Relaxed structures: R3m MoS2(0001) on P-421m AgYTe2(100)

11 cells of MoS2(0001) on 3 of AgYTe2(100), with [41-50] along [01-1]; the film is strained by +2.9% and +0.1% in the plane and −0.3% along its normal. The learned potential PET-MAD placed the film on the substrate, for up to three pairs of terminations. DFT then relaxed up to 6 Å on each side of the interface, with the rest of the substrate held and the rest of the film rigid, and the same atoms of each slab alone.

The interface (21 Ag, 44 Mo, 88 S, 42 Te and 21 Y atoms), relaxed in r2SCAN+rVV10:
216
Lattice="4.6337 7.1244 0 -9.2674 7.1244 0 0 0 64" pbc="T T F"
Te -1.112 2.335 7.28
Te -5.745 9.46 7.28
Te -1.112 9.46 7.28
Y -3.44 3.375 8.872
Y 1.193 3.375 8.872
Y -3.44 10.5 8.872
Ag -0.832 0.658 9.4
Ag -5.466 7.782 9.4
Ag -0.832 7.782 9.4
Te -5.755 5.102 10.214
Te -1.122 5.102 10.214
Te -5.755 12.227 10.214
Te -7.971 8.648 11.173
Te -3.337 8.648 11.173
Te 1.296 8.648 11.173
Ag -4.678 3.663 12.531
Ag -0.044 3.663 12.531
Y -5.608 7.074 12.53
Y -0.974 7.074 12.53
Y 3.659 7.074 12.53
Ag -4.678 10.788 12.531
Te -3.31 5.682 13.958
Te 1.324 5.682 13.958
Te -3.31 12.807 13.958
Te -1.324 2.12 14.636
Te -5.958 9.245 14.636
Te -1.324 9.245 14.636
Ag 0 0 16.078
Y -3.696 3.562 16.078
Y 0.937 3.562 16.078
Ag -4.634 7.124 16.078
Ag 0 7.124 16.078
Y -3.696 10.687 16.078
Te -5.958 5.004 17.52
Te -1.324 5.004 17.52
Te -5.958 12.129 17.52
Te -7.944 8.566 18.198
Te -3.31 8.566 18.198
Te 1.324 8.566 18.198
Ag -4.634 3.562 19.64
Ag 0 3.562 19.64
Y -5.571 7.124 19.64
Y -0.937 7.124 19.64
Y 3.696 7.124 19.64
Ag -4.634 10.687 19.64
Te -3.31 5.682 21.082
Te 1.324 5.682 21.082
Te -3.31 12.807 21.082
Te -1.324 2.12 21.761
Te -5.958 9.245 21.761
Te -1.324 9.245 21.761
Ag 0 0 23.203
Y -3.696 3.562 23.203
Y 0.937 3.562 23.203
Ag -4.634 7.124 23.203
Ag 0 7.124 23.203
Y -3.696 10.687 23.203
Te -5.958 5.004 24.645
Te -1.324 5.004 24.645
Te -5.958 12.129 24.645
Te -7.944 8.566 25.323
Te -3.31 8.566 25.323
Te 1.324 8.566 25.323
Y -5.598 7.172 26.746
Y -0.965 7.174 26.745
Y 3.669 7.172 26.749
Ag -0.058 3.45 26.788
Ag -4.686 10.582 26.78
Ag -0.05 10.583 26.779
Te -3.333 5.594 28.097
Te 1.301 5.59 28.095
Te -3.336 12.719 28.1
Te -1.151 2.011 29.09
Te -5.779 9.144 29.072
Te -1.141 9.148 29.077
Ag -5.474 6.477 29.887
Ag -0.826 6.482 29.883
Ag 3.79 6.459 29.902
Y 1.174 3.745 30.405
Y -3.458 3.758 30.416
Y -3.449 10.868 30.407
Te -5.759 4.828 32.004
Te -1.121 4.83 31.993
Te -5.753 11.903 32.003
S 0.588 0.981 35.235
S -2.364 2.275 35.235
S -2.793 5.513 35.239
S 2.688 6.168 35.247
S -5.731 6.812 35.24
S -0.253 7.455 35.236
S -3.206 8.752 35.232
S -6.155 10.044 35.242
S -3.626 11.989 35.236
S 0.175 4.212 35.252
S -0.674 10.684 35.254
Mo 1.284 2.706 36.788
Mo -1.668 4.005 36.776
Mo -4.62 5.298 36.782
Mo 0.859 5.946 36.784
Mo -7.564 6.594 36.776
Mo -2.089 7.241 36.774
Mo 3.39 7.891 36.781
Mo -5.036 8.537 36.782
Mo 0.44 9.182 36.786
Mo -2.511 10.479 36.779
Mo -5.461 11.778 36.776
S 0.588 0.975 38.319
S -2.359 2.277 38.317
S 0.163 4.217 38.322
S -2.784 5.514 38.315
S 2.694 6.162 38.32
S -5.734 6.809 38.318
S -0.26 7.453 38.319
S -3.202 8.749 38.314
S -6.149 10.049 38.32
S -0.679 10.693 38.322
S -3.627 11.99 38.315
S -0.504 2.474 41.385
S -3.453 3.769 41.385
S 2.023 4.417 41.385
S -6.402 5.064 41.385
S -0.925 5.712 41.385
S -3.874 7.008 41.385
S 1.602 7.655 41.385
S -6.823 8.303 41.385
S -1.347 8.95 41.385
S -4.295 10.246 41.385
S -4.717 13.484 41.385
Mo 0.61 0.965 42.928
Mo -2.338 2.26 42.928
Mo 0.189 4.204 42.928
Mo -2.76 5.499 42.928
Mo 2.716 6.146 42.928
Mo -5.708 6.794 42.928
Mo -0.232 7.442 42.928
Mo -3.181 8.737 42.928
Mo -6.13 10.033 42.928
Mo -0.654 10.68 42.928
Mo -3.602 11.976 42.928
S -0.506 2.475 44.471
S -3.454 3.77 44.471
S 2.022 4.418 44.471
S -6.403 5.065 44.471
S -0.927 5.713 44.471
S -3.876 7.008 44.471
S 1.601 7.656 44.471
S -6.824 8.304 44.471
S -1.348 8.951 44.471
S -4.297 10.247 44.471
S -4.718 13.485 44.471
S 1.321 2.69 47.568
S -1.627 3.985 47.568
S -4.576 5.28 47.568
S 0.9 5.928 47.568
S -7.525 6.576 47.568
S -2.049 7.223 47.568
S 3.428 7.871 47.568
S -4.997 8.519 47.568
S 0.479 9.166 47.568
S -2.47 10.462 47.568
S -5.419 11.757 47.568
Mo -0.513 2.476 49.111
Mo -3.462 3.772 49.111
Mo 2.014 4.419 49.111
Mo -6.411 5.067 49.111
Mo -0.934 5.715 49.111
Mo -3.883 7.01 49.111
Mo 1.593 7.658 49.111
Mo -6.832 8.305 49.111
Mo -1.356 8.953 49.111
Mo -4.304 10.248 49.111
Mo -4.726 13.487 49.111
S 1.32 2.691 50.654
S -1.629 3.986 50.654
S -4.578 5.281 50.654
S 0.899 5.929 50.654
S -7.526 6.577 50.654
S -2.05 7.224 50.654
S 3.426 7.872 50.654
S -4.999 8.52 50.654
S 0.477 9.167 50.654
S -2.471 10.463 50.654
S -5.42 11.758 50.654
S -2.308 2.26 53.683
S 0.219 4.202 53.683
S -2.73 5.498 53.683
S 2.747 6.146 53.683
S -5.678 6.793 53.683
S -0.202 7.441 53.683
S -8.627 8.089 53.683
S -3.151 8.736 53.683
S -6.099 10.032 53.683
S -0.623 10.679 53.683
S -3.572 11.975 53.683
Mo 1.333 2.692 55.225
Mo -1.616 3.987 55.225
Mo -4.565 5.283 55.225
Mo 0.912 5.93 55.225
Mo -7.513 6.578 55.225
Mo -2.037 7.226 55.225
Mo 3.439 7.873 55.225
Mo -4.986 8.521 55.225
Mo 0.49 9.169 55.225
Mo -2.458 10.464 55.225
Mo -5.407 11.759 55.225
S -2.31 2.259 56.767
S 0.218 4.202 56.767
S -2.731 5.497 56.767
S 2.745 6.145 56.767
S -5.68 6.793 56.767
S -0.204 7.44 56.767
S -8.628 8.088 56.767
S -3.152 8.736 56.767
S -6.101 10.031 56.767
S -0.625 10.679 56.767
S -3.573 11.974 56.767

The strained slab of R3m MoS2(0001) alone (44 Mo and 88 S atoms), relaxed in r2SCAN+rVV10:
132
Lattice="4.6337 7.1244 0 -9.2674 7.1244 0 0 0 34.56" pbc="T T F"
S 0.577 0.984 6.522
S -2.371 2.279 6.522
S 0.156 4.222 6.522
S -2.793 5.517 6.522
S 2.683 6.165 6.522
S -5.741 6.813 6.522
S -0.265 7.46 6.522
S -3.214 8.756 6.522
S -6.163 10.051 6.522
S -0.686 10.699 6.522
S -3.635 11.994 6.522
Mo 1.272 2.713 8.061
Mo -1.677 4.008 8.061
Mo -4.625 5.303 8.061
Mo 0.851 5.951 8.061
Mo -7.574 6.599 8.061
Mo -2.098 7.246 8.061
Mo 3.378 7.894 8.061
Mo -5.046 8.542 8.061
Mo 0.43 9.189 8.061
Mo -2.519 10.485 8.061
Mo -5.468 11.78 8.061
S 0.577 0.984 9.599
S -2.372 2.279 9.599
S 0.156 4.222 9.599
S -2.793 5.518 9.599
S 2.683 6.165 9.599
S -5.742 6.813 9.599
S -0.265 7.461 9.599
S -3.214 8.756 9.599
S -6.163 10.051 9.599
S -0.687 10.699 9.599
S -3.635 11.994 9.599
S -0.526 2.492 12.649
S -3.475 3.788 12.649
S 2.001 4.435 12.649
S -6.424 5.083 12.649
S -0.948 5.731 12.649
S -3.896 7.026 12.649
S 1.58 7.674 12.649
S -6.845 8.321 12.649
S -1.369 8.969 12.649
S -4.317 10.264 12.649
S -4.739 13.503 12.649
Mo 0.588 0.984 14.192
Mo -2.361 2.279 14.192
Mo 0.167 4.222 14.192
Mo -2.782 5.517 14.192
Mo 2.694 6.165 14.192
Mo -5.731 6.813 14.192
Mo -0.254 7.46 14.192
Mo -3.203 8.756 14.192
Mo -6.152 10.051 14.192
Mo -0.676 10.699 14.192
Mo -3.624 11.994 14.192
S -0.528 2.493 15.735
S -3.476 3.788 15.735
S 2 4.436 15.735
S -6.425 5.084 15.735
S -0.949 5.731 15.735
S -3.898 7.027 15.735
S 1.579 7.675 15.735
S -6.846 8.322 15.735
S -1.37 8.97 15.735
S -4.319 10.265 15.735
S -4.74 13.504 15.735
S 1.299 2.708 18.832
S -1.65 4.003 18.832
S -4.598 5.299 18.832
S 0.878 5.947 18.832
S -7.547 6.594 18.832
S -2.071 7.242 18.832
S 3.405 7.89 18.832
S -5.02 8.537 18.832
S 0.457 9.185 18.832
S -2.492 10.48 18.832
S -5.441 11.776 18.832
Mo -0.535 2.495 20.376
Mo -3.484 3.79 20.376
Mo 1.992 4.438 20.376
Mo -6.433 5.086 20.376
Mo -0.957 5.733 20.376
Mo -3.905 7.029 20.376
Mo 1.571 7.676 20.376
Mo -6.854 8.324 20.376
Mo -1.378 8.972 20.376
Mo -4.326 10.267 20.376
Mo -4.748 13.505 20.376
S 1.298 2.709 21.918
S -1.651 4.004 21.918
S -4.6 5.3 21.918
S 0.877 5.947 21.918
S -7.548 6.595 21.918
S -2.072 7.243 21.918
S 3.404 7.89 21.918
S -5.021 8.538 21.918
S 0.455 9.186 21.918
S -2.494 10.481 21.918
S -5.442 11.776 21.918
S 0.618 0.983 24.947
S -2.33 2.278 24.947
S 0.197 4.221 24.947
S -2.752 5.516 24.947
S 2.724 6.164 24.947
S -5.7 6.812 24.947
S -0.224 7.459 24.947
S -3.173 8.755 24.947
S -6.122 10.05 24.947
S -0.645 10.698 24.947
S -3.594 11.993 24.947
Mo 1.311 2.711 26.489
Mo -1.638 4.006 26.489
Mo -4.587 5.301 26.489
Mo 0.889 5.949 26.489
Mo -7.535 6.597 26.489
Mo -2.059 7.244 26.489
Mo 3.417 7.892 26.489
Mo -5.008 8.54 26.489
Mo 0.468 9.187 26.489
Mo -2.481 10.483 26.489
Mo -5.429 11.778 26.489
S 0.617 0.982 28.031
S -2.332 2.277 28.031
S 0.196 4.221 28.031
S -2.753 5.516 28.031
S 2.723 6.164 28.031
S -5.702 6.811 28.031
S -0.226 7.459 28.031
S -3.174 8.754 28.031
S -6.123 10.05 28.031
S -0.647 10.697 28.031
S -3.596 11.993 28.031
